Relaxed point defects in In3GaO6 (Ia-3)

Each is one defect in a periodic cell, named by the atoms that it adds and removes. Nearby atoms may have rearranged, and its site needn't be the most stable one. Unless it was free, the lattice is the bulk crystal's, which may come from another functional.

One interstitial Cu atom (CuGa8In24O48, charge +2, atomic moments summing to 1 μB), loosely relaxed in r2SCAN:
81
Lattice="0 0 -9.9355 0 9.9355 0 9.9355 0 0" pbc="T T T"
In 2.504 7.803 -9.9
O 6.269 3.678 -9.07
O 1.315 6.231 -9.08
O 8.537 8.603 -9.059
Cu 1.256 1.086 -8.905
O 3.238 1.344 -8.905
O 9.214 1.219 -8.72
O 0.855 3.609 -8.663
O 5.83 6.288 -8.666
O 6.22 0.89 -8.639
O 3.715 4.151 -8.622
O 8.651 5.81 -8.615
O 4.183 8.658 -8.645
O 1.361 8.975 -8.488
In 4.907 2.494 -7.799
In 9.921 7.412 -7.783
In 7.076 4.958 -7.454
In 7.793 0.007 -7.437
In 2.122 4.963 -7.444
In 2.945 9.803 -7.268
In 5.007 7.42 -7.08
In 9.892 2.569 -7.021
O 1.282 0.877 -6.336
O 5.812 3.636 -6.261
O 8.632 4.139 -6.279
O 3.687 5.825 -6.307
O 9.077 8.628 -6.261
O 6.261 9.07 -6.299
O 4.154 1.299 -6.219
O 0.863 6.283 -6.242
O 8.594 1.303 -5.875
O 1.322 3.702 -5.812
O 6.305 6.232 -5.831
O 3.72 8.59 -5.746
In 2.488 2.129 -4.977
In 7.429 2.859 -4.973
Ga 4.966 4.957 -4.985
Ga 9.932 4.987 -4.96
In 2.483 7.065 -4.964
In 7.463 7.8 -4.983
Ga 9.933 9.931 -4.969
Ga 5.006 9.929 -4.943
O 6.301 1.284 -4.106
O 3.638 3.684 -4.121
O 8.611 6.251 -4.116
O 1.339 8.655 -4.102
O 0.854 1.317 -3.705
O 9.065 3.648 -3.706
O 6.24 4.101 -3.653
O 4.117 6.286 -3.708
O 5.835 8.593 -3.7
O 8.662 9.08 -3.653
O 3.691 0.861 -3.65
O 1.275 5.837 -3.648
In 4.962 2.483 -2.869
In 0 7.44 -2.874
In 2.143 0.006 -2.498
In 2.859 4.999 -2.529
In 7.806 4.971 -2.513
In 7.057 9.926 -2.544
In 0.014 2.534 -2.166
In 4.967 7.429 -2.154
O 8.586 0.889 -1.38
O 1.267 4.184 -1.36
O 5.766 1.283 -1.275
O 4.163 3.697 -1.323
O 6.243 5.811 -1.347
O 9.068 6.303 -1.297
O 0.825 8.641 -1.266
O 3.678 9.064 -1.302
O 1.381 1.396 -0.937
O 8.613 3.677 -0.875
O 3.644 6.265 -0.865
O 6.338 8.618 -0.904
Ga 9.579 9.702 -0.239
In 7.386 2.164 -0.057
In 2.558 3.058 -0.101
Ga 4.991 5.001 -0.012
Ga 9.927 4.992 -0.016
In 7.432 7.017 -0.018
Ga 5.053 9.809 -0.045

One interstitial Fe atom (FeGa8In24O48, charge +2, atomic moments summing to 3.9 μB), loosely relaxed in r2SCAN:
81
Lattice="0 0 -9.9355 0 9.9355 0 9.9355 0 0" pbc="T T T"
In 2.527 7.785 -9.9
O 3.563 1.282 -9.052
O 6.289 3.699 -9.075
O 1.316 6.247 -9.066
O 8.553 8.605 -9.08
Fe 0.925 0.92 -9.017
O 0.89 3.564 -8.658
O 5.833 6.287 -8.657
O 6.248 0.879 -8.624
O 9.05 1.406 -8.582
O 3.719 4.148 -8.605
O 8.658 5.808 -8.618
O 4.143 8.611 -8.64
O 1.362 9.047 -8.529
In 4.959 2.498 -7.807
In 9.918 7.41 -7.784
In 7.785 0.04 -7.413
In 2.133 4.959 -7.444
In 7.083 4.966 -7.447
In 2.981 9.883 -7.33
In 4.992 7.428 -7.082
In 9.885 2.609 -6.962
O 1.283 0.89 -6.378
O 5.833 3.643 -6.251
O 3.691 5.83 -6.297
O 9.067 8.632 -6.278
O 6.251 9.078 -6.291
O 4.149 1.336 -6.22
O 8.634 4.161 -6.248
O 0.867 6.29 -6.244
O 8.612 1.3 -5.798
O 1.335 3.72 -5.792
O 6.297 6.244 -5.831
O 3.694 8.634 -5.778
Ga 9.93 -0.001 -4.973
In 2.497 2.134 -4.982
Ga 4.97 4.969 -4.971
In 2.494 7.083 -4.976
In 7.448 7.807 -4.976
Ga 4.995 0.001 -4.947
In 7.429 2.858 -4.948
Ga 0.002 4.994 -4.948
O 6.287 1.284 -4.108
O 3.644 3.691 -4.11
O 8.596 6.24 -4.124
O 1.322 8.658 -4.134
O 3.698 0.866 -3.651
O 0.877 1.317 -3.692
O 9.078 3.651 -3.69
O 1.285 5.833 -3.654
O 4.109 6.298 -3.697
O 5.818 8.595 -3.701
O 6.244 4.109 -3.643
O 8.651 9.068 -3.638
In 4.965 2.494 -2.858
In 9.931 7.404 -2.919
In 2.859 4.992 -2.513
In 7.807 4.965 -2.495
In 2.157 9.918 -2.531
In 7.02 9.931 -2.537
In 0.04 2.528 -2.156
In 4.965 7.448 -2.133
O 8.603 0.866 -1.39
O 5.808 1.324 -1.283
O 4.161 3.693 -1.307
O 1.3 4.144 -1.331
O 6.24 5.817 -1.346
O 9.066 6.303 -1.291
O 0.861 8.555 -1.335
O 3.662 9.067 -1.308
O 1.408 1.361 -0.891
O 8.633 3.664 -0.873
O 3.651 6.251 -0.862
O 6.302 8.651 -0.873
Ga 9.502 9.51 -0.437
In 2.608 2.981 -0.056
In 7.409 2.159 -0.023
Ga 0 4.969 -0.012
Ga 4.993 4.994 -0.005
In 7.403 7.021 -0.011
Ga 4.965 9.933 -0.005

One interstitial Fe atom (FeGa8In24O48, charge +4, atomic moments summing to 3.8 μB), loosely relaxed in r2SCAN:
81
Lattice="0 0 -9.9355 0 9.9355 0 9.9355 0 0" pbc="T T T"
O 8.634 8.545 -9.216
O 3.661 1.268 -9.143
O 6.234 3.697 -9.107
O 1.326 6.251 -9.096
O 6.202 0.914 -8.735
O 0.842 3.688 -8.731
O 8.58 5.692 -8.68
O 5.795 6.294 -8.684
O 4.09 8.543 -8.703
O 3.646 4.1 -8.628
O 9.168 1.076 -8.436
O 1.176 9.035 -8.182
In 9.818 7.177 -7.874
In 4.931 2.536 -7.834
In 7.508 9.64 -7.783
In 3.121 0.002 -7.49
In 2.141 4.985 -7.459
In 6.999 4.957 -7.475
In 9.879 2.743 -7.162
In 4.914 7.375 -7.091
Fe 0.178 0.022 -7.002
O 1.535 1.161 -6.68
O 9.017 8.561 -6.47
O 5.785 3.649 -6.26
O 8.553 4.076 -6.288
O 3.648 5.84 -6.287
O 6.239 9.005 -6.318
O 4.211 1.337 -6.23
O 0.827 6.271 -6.234
O 9.088 1.051 -5.796
O 1.294 3.717 -5.816
O 6.272 6.231 -5.836
O 3.638 8.67 -5.816
In 2.547 2.191 -5.012
In 7.393 2.882 -4.974
Ga 4.933 4.994 -4.969
In 2.451 7.129 -4.973
Ga 4.968 0.004 -4.943
Ga 0.016 4.99 -4.921
In 7.388 7.767 -4.942
Ga 9.853 0.092 -4.368
O 6.391 1.26 -4.163
O 3.635 3.727 -4.131
O 8.622 6.267 -4.12
O 1.281 8.724 -4.029
O 3.707 0.896 -3.671
O 9.052 3.623 -3.72
O 6.219 4.118 -3.664
O 4.074 6.322 -3.718
O 5.806 8.623 -3.711
O 0.976 1.425 -3.614
O 1.284 5.863 -3.635
O 8.587 8.989 -3.53
In 4.96 2.525 -2.894
In 0.036 7.387 -2.771
In 2.846 4.971 -2.504
In 7.784 4.96 -2.532
In 7.012 9.922 -2.464
In 2.21 0.057 -2.414
In 4.955 7.421 -2.159
In 0.004 2.552 -2.103
O 5.772 1.333 -1.359
O 1.274 4.114 -1.354
O 6.217 5.799 -1.381
O 8.6 0.887 -1.307
O 4.08 3.625 -1.303
O 9.058 6.244 -1.293
O 3.683 9.039 -1.334
O 0.893 8.609 -1.182
O 8.576 3.669 -0.884
O 3.638 6.227 -0.891
O 6.261 8.648 -0.864
O 1.268 1.264 -0.82
Ga 9.833 9.911 -0.159
Ga 4.923 0.013 -0.112
In 7.32 2.193 -0.119
Ga 9.919 4.933 -0.074
In 7.388 7.005 -0.071
In 2.479 2.839 -0.026
Ga 4.92 4.957 -0.043
In 2.514 7.747 -0.001

One interstitial Fe atom (FeGa8In24O48, charge +1, atomic moments summing to 4.6 μB), relaxed in r2SCAN:
81
Lattice="0 0 -9.9355 0 9.9355 0 9.9355 0 0" pbc="T T T"
In 2.527 7.784 -9.899
O 6.288 3.701 -9.076
O 1.317 6.245 -9.064
O 8.544 8.603 -9.07
Fe 0.914 0.914 -9.028
O 3.565 1.282 -9.049
O 0.891 3.566 -8.659
O 5.832 6.285 -8.656
O 6.245 0.879 -8.623
O 9.043 1.415 -8.581
O 3.721 4.148 -8.605
O 8.659 5.804 -8.618
O 4.143 8.611 -8.639
O 1.359 9.043 -8.527
In 4.96 2.496 -7.806
In 9.916 7.41 -7.782
In 7.785 0.041 -7.413
In 2.135 4.96 -7.445
In 7.085 4.966 -7.446
In 2.975 9.884 -7.331
In 4.993 7.429 -7.083
In 9.885 2.609 -6.965
O 1.282 0.89 -6.374
O 3.692 5.831 -6.295
O 9.068 8.632 -6.273
O 6.249 9.081 -6.288
O 4.147 1.336 -6.22
O 5.833 3.645 -6.249
O 8.636 4.162 -6.247
O 0.866 6.289 -6.242
O 8.613 1.301 -5.796
O 1.337 3.722 -5.792
O 6.297 6.244 -5.83
O 3.694 8.636 -5.778
Ga 9.933 0 -4.975
In 2.496 2.135 -4.98
Ga 4.97 4.97 -4.97
In 2.494 7.084 -4.976
In 7.449 7.808 -4.977
Ga 4.994 0.002 -4.948
In 7.431 2.858 -4.948
Ga 0.001 4.994 -4.948
O 6.285 1.284 -4.11
O 3.645 3.692 -4.109
O 8.595 6.24 -4.125
O 1.323 8.658 -4.136
O 3.701 0.865 -3.652
O 0.878 1.318 -3.696
O 9.081 3.654 -3.692
O 1.284 5.831 -3.656
O 4.109 6.298 -3.696
O 5.818 8.595 -3.702
O 6.244 4.109 -3.643
O 8.653 9.069 -3.638
In 4.965 2.494 -2.856
In 9.931 7.402 -2.919
In 2.858 4.993 -2.511
In 7.808 4.966 -2.493
In 2.16 9.917 -2.532
In 7.022 9.931 -2.538
In 0.041 2.528 -2.157
In 4.964 7.45 -2.133
O 8.604 0.873 -1.397
O 5.806 1.323 -1.282
O 4.162 3.694 -1.305
O 1.3 4.145 -1.33
O 6.239 5.818 -1.347
O 9.067 6.304 -1.289
O 0.872 8.544 -1.338
O 3.667 9.068 -1.307
O 1.415 1.361 -0.898
O 8.633 3.669 -0.873
O 3.654 6.249 -0.859
O 6.302 8.653 -0.872
Ga 9.489 9.49 -0.453
In 2.609 2.977 -0.056
In 7.41 2.16 -0.024
Ga 0.001 4.967 -0.01
Ga 4.993 4.994 -0.004
In 7.402 7.022 -0.01
Ga 4.965 9.933 -0.004

One interstitial Fe atom (FeGa8In24O48, charge +3, atomic moments summing to 4.8 μB), loosely relaxed in r2SCAN:
81
Lattice="0 0 -9.9355 0 9.9355 0 9.9355 0 0" pbc="T T T"
In 2.503 7.785 -9.933
O 6.279 3.685 -9.076
O 1.311 6.246 -9.069
O 8.59 8.618 -9.092
O 3.394 1.319 -8.988
Fe 1.224 1.084 -8.722
O 9.176 1.276 -8.674
O 0.893 3.541 -8.656
O 5.841 6.292 -8.667
O 4.152 8.603 -8.657
O 6.225 0.877 -8.63
O 3.713 4.154 -8.623
O 8.659 5.799 -8.609
O 1.332 9.107 -8.607
In 4.935 2.507 -7.807
In 9.911 7.411 -7.788
In 7.063 4.963 -7.458
In 7.801 0.014 -7.442
In 2.131 4.962 -7.443
In 3.09 9.806 -7.293
In 5.006 7.395 -7.08
In 9.814 2.682 -6.974
O 1.419 1.097 -6.724
O 5.824 3.633 -6.253
O 3.686 5.825 -6.302
O 9.085 8.645 -6.257
O 6.266 9.062 -6.301
O 4.193 1.31 -6.206
O 8.596 4.186 -6.227
O 0.859 6.294 -6.248
O 8.654 1.297 -5.824
O 1.304 3.735 -5.782
O 6.294 6.224 -5.825
O 3.719 8.598 -5.74
In 2.503 2.15 -5.027
Ga 4.964 4.959 -4.972
In 2.476 7.067 -4.972
In 7.434 7.781 -4.97
In 7.416 2.855 -4.943
Ga 9.93 5.003 -4.928
Ga 5.019 9.929 -4.929
Ga 9.814 9.893 -4.869
O 1.295 8.666 -4.154
O 6.304 1.272 -4.097
O 3.636 3.686 -4.125
O 8.597 6.241 -4.105
O 0.867 1.301 -3.754
O 3.675 0.871 -3.662
O 9.067 3.638 -3.686
O 4.106 6.292 -3.707
O 5.816 8.59 -3.695
O 6.233 4.101 -3.64
O 1.277 5.844 -3.639
O 8.616 9.042 -3.606
In 4.957 2.484 -2.872
In 9.925 7.404 -2.876
In 2.858 4.989 -2.533
In 7.798 4.955 -2.49
In 2.147 9.908 -2.54
In 7.011 9.917 -2.508
In 0.012 2.501 -2.158
In 4.963 7.429 -2.141
O 8.583 0.877 -1.398
O 1.289 4.108 -1.357
O 5.77 1.312 -1.272
O 4.168 3.696 -1.326
O 6.245 5.822 -1.341
O 9.073 6.279 -1.282
O 0.847 8.589 -1.329
O 3.664 9.076 -1.308
O 8.629 3.659 -0.86
O 3.639 6.247 -0.872
O 6.3 8.634 -0.871
O 1.266 1.27 -0.774
Ga 9.616 9.68 -0.328
In 2.606 3.023 -0.108
In 7.395 2.154 -0.039
Ga 4.998 5.003 -0.012
Ga 9.918 4.965 -0.02
In 7.434 7.034 -0.015
Ga 5 9.881 -0.033

One interstitial Ni atom (Ga8In24NiO48, charge +2, atomic moments summing to 1.9 μB), loosely relaxed in r2SCAN:
81
Lattice="0 0 -9.9355 0 9.9355 0 9.9355 0 0" pbc="T T T"
In 7.443 7.097 -9.93
In 2.51 7.785 -9.933
O 3.632 1.287 -9.083
O 6.287 3.697 -9.079
O 1.329 6.247 -9.085
O 8.653 8.721 -8.97
O 6.198 0.926 -8.667
O 9.153 1.362 -8.698
O 0.874 3.679 -8.672
O 5.828 6.299 -8.656
O 4.13 8.6 -8.665
O 3.685 4.121 -8.631
O 8.627 5.799 -8.637
O 1.325 9.043 -8.544
In 4.929 2.538 -7.818
In 9.904 7.27 -7.802
Ni 0.02 0.012 -7.485
In 2.158 4.968 -7.453
In 7.054 4.97 -7.453
In 7.503 0.007 -7.443
In 2.974 9.929 -7.444
In 9.889 2.676 -7.1
In 4.933 7.399 -7.085
O 1.291 0.839 -6.315
O 8.625 4.154 -6.265
O 3.685 5.816 -6.272
O 4.116 1.339 -6.237
O 5.825 3.64 -6.249
O 0.876 6.256 -6.227
O 9.149 8.599 -6.23
O 6.195 9.013 -6.234
O 8.631 1.245 -5.95
O 1.328 3.68 -5.824
O 6.289 6.243 -5.823
O 3.641 8.647 -5.812
In 2.506 2.151 -4.964
In 7.438 2.846 -4.973
Ga 0.007 4.976 -4.932
Ga 4.973 4.971 -4.948
In 2.489 7.086 -4.944
In 7.428 7.778 -4.921
Ga 4.937 9.922 -4.919
Ga 9.928 9.933 -4.822
O 6.306 1.272 -4.133
O 3.651 3.697 -4.105
O 8.619 6.253 -4.09
O 1.326 8.653 -4.066
O 0.875 1.336 -3.703
O 9.067 3.634 -3.706
O 4.112 6.295 -3.68
O 5.82 8.61 -3.663
O 3.688 0.874 -3.643
O 6.254 4.105 -3.645
O 1.285 5.826 -3.631
O 8.64 9.065 -3.628
In 4.976 2.501 -2.854
In 0.013 7.428 -2.826
In 2.157 0 -2.482
In 7.062 0.003 -2.49
In 2.858 4.97 -2.482
In 7.803 4.972 -2.485
In 0.013 2.518 -2.146
In 4.978 7.436 -2.112
O 8.63 0.888 -1.359
O 5.818 1.325 -1.304
O 4.11 3.64 -1.286
O 1.286 4.109 -1.335
O 6.255 5.833 -1.322
O 9.067 6.311 -1.265
O 0.87 8.605 -1.257
O 3.689 9.062 -1.321
O 1.319 1.28 -0.897
O 8.62 3.693 -0.878
O 3.654 6.242 -0.861
O 6.314 8.667 -0.837
Ga 9.901 0.01 -0.181
In 7.421 2.168 -0.053
Ga 4.939 0.013 -0.042
In 2.485 2.849 -0.019
Ga 0.009 4.967 -0.037
Ga 4.973 4.968 -0.02

One interstitial Ni atom (Ga8In24NiO48, charge +4), relaxed in r2SCAN:
81
Lattice="0 0 -9.9355 0 9.9355 0 9.9355 0 0" pbc="T T T"
O 6.268 3.676 -9.071
O 1.305 6.214 -9.068
O 8.601 8.605 -9.071
O 3.205 1.36 -8.889
Ni 1.256 1.252 -8.687
O 5.849 6.299 -8.67
O 4.142 8.622 -8.67
O 1.303 9.254 -8.696
O 6.217 0.876 -8.635
O 9.258 1.242 -8.638
O 1.06 3.192 -8.576
O 3.721 4.163 -8.642
O 8.676 5.765 -8.639
In 4.919 2.511 -7.788
In 9.887 7.385 -7.775
In 7.061 4.957 -7.464
In 2.152 4.919 -7.429
In 7.806 9.926 -7.435
In 3.032 9.786 -7.301
In 5.004 7.4 -7.086
In 9.787 2.638 -6.909
O 1.364 1.055 -6.745
O 5.819 3.628 -6.253
O 3.688 5.817 -6.312
O 0.87 6.268 -6.266
O 6.261 9.061 -6.308
O 4.162 1.298 -6.218
O 8.594 4.183 -6.229
O 9.086 8.625 -6.249
O 8.625 1.27 -5.797
O 1.299 3.722 -5.777
O 6.293 6.22 -5.836
O 3.713 8.592 -5.757
In 2.512 2.153 -5.021
Ga 4.962 4.962 -4.979
In 2.477 7.061 -4.984
In 7.422 7.776 -4.971
In 7.401 2.855 -4.937
Ga 9.923 5.003 -4.922
Ga 5.018 9.922 -4.938
Ga 9.806 9.882 -4.868
O 1.301 8.677 -4.178
O 6.299 1.271 -4.091
O 3.629 3.689 -4.123
O 8.6 6.244 -4.117
O 3.675 0.87 -3.672
O 0.874 1.306 -3.726
O 9.06 3.634 -3.679
O 4.104 6.294 -3.721
O 5.826 8.6 -3.697
O 6.22 4.105 -3.648
O 1.271 5.85 -3.642
O 8.62 9.045 -3.608
In 4.957 2.478 -2.881
In 9.929 7.432 -2.898
In 2.166 9.888 -2.557
In 2.855 5.004 -2.541
In 7.775 4.971 -2.518
In 7.043 9.93 -2.508
In 4.97 7.424 -2.164
In 9.927 2.506 -2.134
O 8.605 0.872 -1.341
O 5.762 1.304 -1.265
O 4.184 3.713 -1.349
O 1.269 4.145 -1.317
O 6.243 5.826 -1.341
O 9.042 6.334 -1.321
O 0.871 8.6 -1.337
O 3.69 9.087 -1.316
O 8.625 3.692 -0.854
O 3.634 6.262 -0.88
O 6.33 8.623 -0.895
O 1.248 1.302 -0.686
In 2.64 3.031 -0.155
Ga 9.713 9.712 -0.229
In 7.384 2.167 -0.054
Ga 9.88 5.075 -0.135
Ga 5.068 9.81 -0.059
Ga 5.002 5.019 -0.018
In 7.43 7.046 -0.011
In 2.505 7.806 -0.014

One interstitial Ni atom (Ga8In24NiO48), loosely relaxed in r2SCAN:
81
Lattice="0 0 -9.9355 0 9.9355 0 9.9355 0 0" pbc="T T T"
In 2.454 2.815 -9.926
In 2.54 7.81 -9.899
O 3.676 1.281 -9.094
O 6.284 3.713 -9.097
O 1.319 6.259 -9.1
O 8.591 8.632 -9.1
O 0.863 3.688 -8.651
O 5.822 6.284 -8.656
O 4.208 8.621 -8.672
O 6.254 0.872 -8.644
O 3.683 4.101 -8.622
O 8.648 5.809 -8.626
O 8.892 1.6 -8.504
Ni 0.462 0.463 -8.288
O 1.488 8.848 -8.327
In 4.988 2.505 -7.839
In 9.899 7.41 -7.799
In 2.142 5 -7.478
In 7.085 4.976 -7.461
In 3.012 0.008 -7.407
In 7.805 0.037 -7.444
In 5.005 7.458 -7.088
In 9.906 2.656 -6.998
O 1.294 0.846 -6.316
O 5.841 3.66 -6.26
O 3.699 5.847 -6.305
O 6.266 9.102 -6.289
O 4.158 1.366 -6.238
O 8.636 4.2 -6.235
O 0.869 6.293 -6.242
O 9.058 8.612 -6.241
O 8.638 1.312 -5.775
O 1.355 3.732 -5.803
O 6.301 6.26 -5.826
O 3.712 8.658 -5.793
Ga 0.002 0.01 -4.967
Ga 5.005 0.015 -4.96
In 2.503 2.139 -4.984
In 7.45 2.866 -4.958
Ga 4.973 4.983 -4.972
In 2.5 7.103 -4.985
In 7.463 7.822 -4.97
Ga 0.012 5.014 -4.947
O 6.299 1.3 -4.111
O 3.656 3.7 -4.115
O 8.613 6.266 -4.1
O 1.336 8.654 -4.122
O 3.723 0.875 -3.672
O 0.883 1.331 -3.739
O 9.087 3.676 -3.699
O 4.111 6.298 -3.69
O 5.843 8.61 -3.699
O 6.252 4.123 -3.646
O 1.3 5.84 -3.646
O 8.673 9.073 -3.621
In 0.017 7.432 -2.87
In 4.968 2.505 -2.847
In 7.073 0.01 -2.523
In 2.855 4.975 -2.48
In 7.814 4.984 -2.486
In 2.186 9.932 -2.549
In 0.047 2.536 -2.182
In 4.978 7.452 -2.134
O 8.628 0.923 -1.408
O 5.841 1.337 -1.304
O 4.099 3.642 -1.282
O 1.292 4.133 -1.322
O 6.245 5.828 -1.332
O 9.072 6.313 -1.289
O 0.934 8.559 -1.323
O 3.703 9.068 -1.329
O 1.383 1.304 -1.035
O 8.626 3.699 -0.899
O 3.66 6.252 -0.862
O 6.315 8.664 -0.899
Ga 9.842 9.837 -0.37
Ga 5.002 0.009 -0.024
In 7.434 2.174 -0.033
Ga 0.01 4.981 -0.018
Ga 4.955 4.966 -0.008
In 7.429 7.079 -0.004

One interstitial Ni atom (Ga8In24NiO48, charge +1, atomic moments summing to 1 μB), loosely relaxed in r2SCAN:
81
Lattice="0 0 -9.9355 0 9.9355 0 9.9355 0 0" pbc="T T T"
In 2.542 7.782 -9.886
O 3.637 1.283 -9.088
O 6.289 3.722 -9.088
O 1.313 6.208 -9.111
O 8.753 8.756 -9.091
O 0.869 3.645 -8.668
O 5.848 6.317 -8.66
O 4.225 8.625 -8.68
O 6.23 0.897 -8.639
O 3.693 4.118 -8.632
O 8.636 5.835 -8.632
O 8.92 1.511 -8.531
Ni 0.298 0.156 -8.159
O 1.544 8.711 -8.22
In 4.965 2.526 -7.835
In 9.903 7.328 -7.76
In 2.147 4.978 -7.475
In 7.068 4.992 -7.457
In 7.707 0.071 -7.393
In 3.041 9.923 -7.41
In 4.986 7.446 -7.085
In 9.877 2.659 -7.036
O 1.259 0.884 -6.469
O 5.83 3.664 -6.258
O 8.627 4.2 -6.255
O 3.693 5.844 -6.304
O 9.032 8.62 -6.262
O 6.237 9.088 -6.266
O 4.145 1.365 -6.237
O 0.871 6.259 -6.22
O 8.626 1.319 -5.787
O 1.339 3.711 -5.818
O 6.294 6.263 -5.821
O 3.706 8.661 -5.776
Ga 9.911 0.014 -4.967
In 2.507 2.153 -5.008
In 7.435 2.883 -4.959
Ga 4.971 4.99 -4.965
In 2.5 7.1 -4.984
Ga 4.994 0.011 -4.938
Ga 0.011 5.004 -4.941
In 7.447 7.812 -4.948
O 6.298 1.303 -4.115
O 3.654 3.707 -4.117
O 8.616 6.269 -4.097
O 1.319 8.666 -4.148
O 0.896 1.329 -3.776
O 3.715 0.891 -3.674
O 9.078 3.682 -3.71
O 4.115 6.31 -3.688
O 5.842 8.618 -3.676
O 6.251 4.132 -3.641
O 1.3 5.847 -3.638
O 8.671 9.083 -3.621
In 4.973 2.515 -2.851
In 0.02 7.44 -2.87
In 2.202 9.918 -2.568
In 7.074 0.023 -2.52
In 2.867 4.987 -2.486
In 7.812 4.995 -2.482
In 0.051 2.558 -2.215
In 4.99 7.454 -2.118
O 8.639 0.958 -1.419
O 5.838 1.338 -1.301
O 4.116 3.654 -1.286
O 1.303 4.116 -1.343
O 6.266 5.853 -1.322
O 9.085 6.328 -1.284
O 0.95 8.583 -1.313
O 3.708 9.069 -1.322
O 1.363 1.301 -1.022
O 8.636 3.704 -0.892
O 3.67 6.254 -0.858
O 6.353 8.681 -0.868
Ga 9.907 0.003 -0.429
Ga 4.991 0.017 -0.026
In 7.426 2.184 -0.034
In 2.483 2.843 -0.017
Ga 0.019 4.97 -0.033
Ga 4.98 4.986 -0.014
In 7.475 7.122 -0.004

One interstitial Ni atom (Ga8In24NiO48, charge +3, atomic moments summing to 1 μB), loosely relaxed in r2SCAN:
81
Lattice="0 0 -9.9355 0 9.9355 0 9.9355 0 0" pbc="T T T"
O 6.285 3.691 -9.083
O 1.298 6.201 -9.065
O 8.602 8.603 -9.074
O 3.551 1.274 -9.045
Ni 1.208 1.216 -8.675
O 8.667 5.771 -8.653
O 5.844 6.297 -8.666
O 4.095 8.57 -8.658
O 1.278 9.238 -8.693
O 6.244 0.872 -8.627
O 9.111 1.301 -8.626
O 1.107 3.147 -8.558
O 3.719 4.146 -8.642
In 4.968 2.495 -7.806
In 9.884 7.385 -7.781
In 7.063 4.963 -7.464
In 2.159 4.91 -7.433
In 7.787 9.931 -7.439
In 3.041 9.824 -7.336
In 4.991 7.405 -7.083
In 9.776 2.615 -6.921
O 1.328 0.969 -6.604
O 5.823 3.634 -6.254
O 3.687 5.811 -6.302
O 0.873 6.267 -6.269
O 9.077 8.622 -6.264
O 6.247 9.063 -6.301
O 4.149 1.315 -6.223
O 8.599 4.181 -6.236
O 8.61 1.273 -5.786
O 1.292 3.713 -5.792
O 6.29 6.23 -5.834
O 3.698 8.609 -5.769
In 2.502 2.141 -5.009
Ga 4.962 4.966 -4.974
In 2.481 7.067 -4.983
In 7.422 7.794 -4.968
In 7.405 2.857 -4.935
Ga 9.922 5 -4.931
Ga 5.003 9.924 -4.939
Ga 9.85 9.902 -4.921
O 1.302 8.674 -4.173
O 6.29 1.274 -4.1
O 3.625 3.689 -4.123
O 8.597 6.249 -4.123
O 3.675 0.867 -3.664
O 0.875 1.313 -3.715
O 9.064 3.644 -3.677
O 6.224 4.111 -3.65
O 4.101 6.299 -3.708
O 5.823 8.603 -3.687
O 1.268 5.846 -3.64
O 8.623 9.067 -3.629
In 4.962 2.483 -2.881
In 9.916 7.449 -2.911
In 2.853 5 -2.525
In 7.775 4.978 -2.513
In 2.146 9.901 -2.541
In 7.038 9.931 -2.494
In 0.001 2.508 -2.134
In 4.957 7.451 -2.142
O 8.622 0.873 -1.355
O 4.184 3.717 -1.351
O 5.791 1.332 -1.278
O 1.291 4.125 -1.286
O 6.241 5.841 -1.343
O 9.034 6.348 -1.33
O 0.861 8.584 -1.33
O 3.662 9.086 -1.318
O 8.635 3.699 -0.859
O 3.632 6.257 -0.875
O 6.279 8.662 -0.861
O 1.279 1.287 -0.728
Ga 9.712 9.722 -0.225
In 2.681 2.947 -0.146
Ga 9.883 5.082 -0.147
In 7.416 2.153 -0.026
Ga 4.999 5.011 -0.017
In 7.408 7.075 -0.018
In 2.495 7.79 -0.018
Ga 4.97 9.917 -0.021
